Relaxed structures: C2/c BiVO4(110) on Fd-3m Si(111)

2 cells of BiVO4(110) on 5 of Si(111), with [1-10] along [1-21]; the film is strained by +2.3% and −3.4% in the plane and +1.1% along its normal. The learned potential PET-MAD placed the film on the substrate, for up to three pairs of terminations. DFT then relaxed up to 6 Å on each side of the interface, with the rest of the substrate held and the rest of the film rigid, and the same atoms of each slab alone.

The interface (16 Bi, 5 H, 64 O, 80 Si and 16 V atoms), relaxed in r2SCAN+rVV10:
181
Lattice="0 6.6516 0 -9.6007 -3.3258 0 0 0 57.6" pbc="T T F"
H -9.589 -3.32 6.784
H -7.669 0.006 6.784
H -3.829 0.006 6.784
H -5.749 3.332 6.784
H -1.909 3.332 6.784
Si -9.592 -3.322 8.278
Si -7.672 0.004 8.278
Si -3.832 0.004 8.278
Si -5.752 3.33 8.278
Si -1.911 3.33 8.278
Si -7.673 -2.215 9.034
Si -9.593 1.111 9.034
Si -5.753 1.111 9.034
Si -1.913 1.111 9.034
Si -3.833 4.437 9.034
Si -7.671 -2.214 11.383
Si -9.591 1.112 11.383
Si -5.751 1.112 11.383
Si -1.911 1.112 11.383
Si -3.831 4.438 11.383
Si -9.591 -1.106 12.162
Si -5.751 -1.106 12.162
Si -7.671 2.22 12.162
Si -3.831 2.22 12.162
Si -1.911 5.546 12.162
Si -5.76 -1.109 14.509
Si -7.681 2.217 14.509
Si -3.84 2.217 14.509
Si 0 2.217 14.509
Si -1.92 5.543 14.509
Si -7.681 0 15.293
Si -3.84 0 15.293
Si 0 0 15.293
Si -5.76 3.326 15.293
Si -1.92 3.326 15.293
Si -7.681 0 17.645
Si -3.84 0 17.645
Si 0 0 17.645
Si -5.76 3.326 17.645
Si -1.92 3.326 17.645
Si -7.681 -2.217 18.428
Si -5.76 1.109 18.428
Si -1.92 1.109 18.428
Si -3.84 4.434 18.428
Si 0 4.434 18.428
Si -7.681 -2.217 20.78
Si -5.76 1.109 20.78
Si -1.92 1.109 20.78
Si -3.84 4.434 20.78
Si 0 4.434 20.78
Si -5.76 -1.109 21.564
Si -7.681 2.217 21.564
Si -3.84 2.217 21.564
Si 0 2.217 21.564
Si -1.92 5.543 21.564
Si -5.76 -1.109 23.916
Si -7.681 2.217 23.916
Si -3.84 2.217 23.916
Si 0 2.217 23.916
Si -1.92 5.543 23.916
Si -7.681 0 24.7
Si -3.84 0 24.7
Si 0 0 24.7
Si -5.76 3.326 24.7
Si -1.92 3.326 24.7
Si -7.671 -0.015 27.043
Si -0.024 0 27.038
Si -3.864 0.032 27.076
Si -5.739 3.311 27.056
Si -1.96 3.295 27.07
Si -0.018 4.413 27.721
Si -7.669 -2.254 27.774
Si -5.802 1.119 27.923
Si -1.926 1.074 27.929
Si -3.849 4.484 27.859
Si -0.037 4.406 30.023
Si -7.685 -2.258 30.102
Si -3.854 4.524 30.224
Si -1.9 1.034 30.331
Si -5.865 1.158 30.33
Si -3.856 2.284 30.809
Si -9.549 -1.086 30.865
Si -5.839 -1.086 31.021
Si -7.903 2.214 31.053
Si -1.846 5.404 31.118
O -8.514 2.294 32.603
O -6.133 -1.085 32.675
O -1.563 4.939 32.69
O -4.039 0.46 33.175
Bi -8.516 -1.829 33.298
Bi -3.559 2.558 33.44
O -1.089 1.388 33.898
O -5.711 2.692 33.917
V -0.115 4.774 33.887
V -5.029 -0.532 34.11
O -8.499 0.166 34.265
O -3.942 4.898 34.485
O -0.1 5.864 35.074
O -6.608 -1.764 35.183
O -1.412 3.642 35.225
O -5.37 0.404 35.529
V -1.254 1.903 35.511
V -6.017 3.308 35.468
O -2.485 0.943 36.225
O -9.359 -1.646 36.345
O -7.217 2.408 36.291
O -4.54 3.324 36.436
Bi -7.463 -0.004 36.498
Bi -2.766 4.928 36.608
Bi -8.833 3.297 37.842
O -6.968 -1.904 37.928
Bi -4.079 1.575 37.852
O -2.175 3.108 37.889
O -4.365 -0.891 38.116
O -9.203 0.799 38.138
O -6.407 0.902 38.563
O -1.606 5.891 38.563
V -5.555 -1.815 38.946
V -0.755 3.174 38.946
O -0.013 1.655 39.235
O -4.814 3.318 39.235
O -2.871 1.273 39.843
O -7.671 2.936 39.843
V -2.119 -0.241 40.131
V -6.92 1.422 40.131
O -6.062 -1.296 40.514
O -1.261 3.693 40.514
O -8.09 0.437 40.924
O -3.29 5.426 40.924
O -0.75 -0.144 41.174
O -5.55 1.519 41.174
Bi -8.316 -1.953 41.313
Bi -3.515 3.036 41.313
Bi -4.95 -0.345 42.498
Bi -0.15 4.644 42.498
O -2.915 1.174 42.635
O -7.715 2.837 42.635
O -0.364 2.247 42.883
O -5.165 3.909 42.883
O -7.194 -1.004 43.292
O -2.394 3.985 43.292
V -1.542 1.268 43.676
V -6.343 2.931 43.676
O -0.801 -0.251 43.964
O -5.601 1.412 43.964
O -3.658 -0.632 44.573
O -8.459 1.03 44.573
V -7.707 -0.484 44.861
V -2.907 4.504 44.861
O -2.049 1.787 45.244
O -6.849 3.45 45.244
O -8.877 -1.468 45.654
O -4.077 3.52 45.654
O -6.324 -0.365 45.867
O -1.524 4.623 45.867
Bi -4.297 1.149 46.002
Bi -9.097 2.812 46.002
O -3.598 -0.731 47.342
O -8.399 0.932 47.342
Bi -0.984 2.697 47.258
Bi -5.785 4.359 47.258
O -1.082 0.404 47.614
O -5.882 2.067 47.614
O -3.073 2.178 48.102
O -7.874 3.841 48.102
V -2.282 -0.583 48.385
V -7.083 1.08 48.385
O -6.189 -0.413 48.694
O -1.388 4.576 48.694
O -9.462 -0.835 49.344
O -4.662 4.153 49.344
V -8.547 -2.325 49.662
V -3.747 2.664 49.662
O -2.932 -0.22 49.907
O -7.732 1.443 49.907
O -4.863 1.544 50.322
O -0.062 6.533 50.322
Bi -5.06 -0.636 50.523
Bi -0.26 4.352 50.523
O -7.378 -1.933 50.74
O -2.577 3.056 50.74

The strained slab of C2/c BiVO4(110) alone (16 Bi, 64 O and 16 V atoms), relaxed in r2SCAN+rVV10:
96
Lattice="0 6.6516 0 -9.6007 -3.3258 0 0 0 30.72" pbc="T T F"
O -5.942 -0.394 6.537
O -1.141 4.595 6.537
Bi -8.246 -1.67 6.745
Bi -3.446 3.318 6.745
O -3.652 1.128 6.959
O -8.452 2.791 6.959
O -0.779 1.234 7.348
O -5.579 2.897 7.348
V -4.76 -0.001 7.611
V -9.56 1.662 7.611
O -8.637 0.175 7.914
O -3.837 5.164 7.914
O -7.131 -1.912 8.574
O -2.331 3.077 8.574
V -1.427 1.585 8.875
V -6.228 3.248 8.875
O -5.437 0.47 9.172
O -0.636 5.458 9.172
O -2.618 0.593 9.655
O -7.419 2.256 9.655
O -0.108 1.737 9.916
O -4.908 3.4 9.915
Bi -7.522 -0.039 10.018
Bi -2.722 4.95 10.018
Bi -4.21 1.516 11.259
Bi -9.01 3.179 11.259
O -6.994 -1.959 11.389
O -2.193 3.03 11.389
O -4.427 -0.853 11.65
O -9.228 0.81 11.65
O -6.457 0.867 12.019
O -1.657 5.856 12.019
V -5.605 -1.849 12.402
V -0.805 3.139 12.402
O -0.063 1.62 12.691
O -4.864 3.283 12.691
O -2.921 1.239 13.299
O -7.721 2.902 13.299
V -2.17 -0.276 13.588
V -6.97 1.387 13.588
O -6.112 -1.33 13.97
O -1.312 3.659 13.97
O -8.14 0.403 14.381
O -3.34 5.392 14.381
O -0.8 -0.178 14.63
O -5.601 1.485 14.63
Bi -8.366 -1.987 14.77
Bi -3.566 3.002 14.77
Bi -5 -0.379 15.955
Bi -0.2 4.609 15.955
O -2.965 1.14 16.092
O -7.765 2.803 16.092
O -0.414 2.212 16.34
O -5.215 3.875 16.34
O -7.244 -1.038 16.749
O -2.444 3.95 16.749
V -1.592 1.234 17.132
V -6.393 2.896 17.132
O -0.851 -0.286 17.421
O -5.651 1.377 17.421
O -3.708 -0.667 18.029
O -8.509 0.996 18.029
V -7.757 -0.519 18.317
V -2.957 4.47 18.317
O -2.099 1.753 18.7
O -6.899 3.416 18.7
O -8.928 -1.503 19.11
O -4.127 3.486 19.11
O -6.374 -0.4 19.324
O -1.574 4.589 19.324
Bi -4.347 1.115 19.459
Bi -9.147 2.778 19.459
Bi -1.034 2.662 20.715
Bi -5.835 4.325 20.715
O -3.648 -0.765 20.798
O -8.449 0.898 20.798
O -1.132 0.369 21.07
O -5.932 2.032 21.07
O -3.124 2.143 21.558
O -7.924 3.806 21.558
V -2.333 -0.618 21.841
V -7.133 1.045 21.841
O -6.239 -0.447 22.15
O -1.438 4.542 22.15
O -9.512 -0.87 22.801
O -4.712 4.119 22.801
V -8.598 -2.359 23.118
V -3.797 2.63 23.118
O -2.982 -0.254 23.363
O -7.782 1.409 23.363
O -4.913 1.51 23.778
O -0.113 6.499 23.778
Bi -5.11 -0.671 23.98
Bi -0.31 4.318 23.98
O -7.428 -1.967 24.197
O -2.627 3.022 24.197
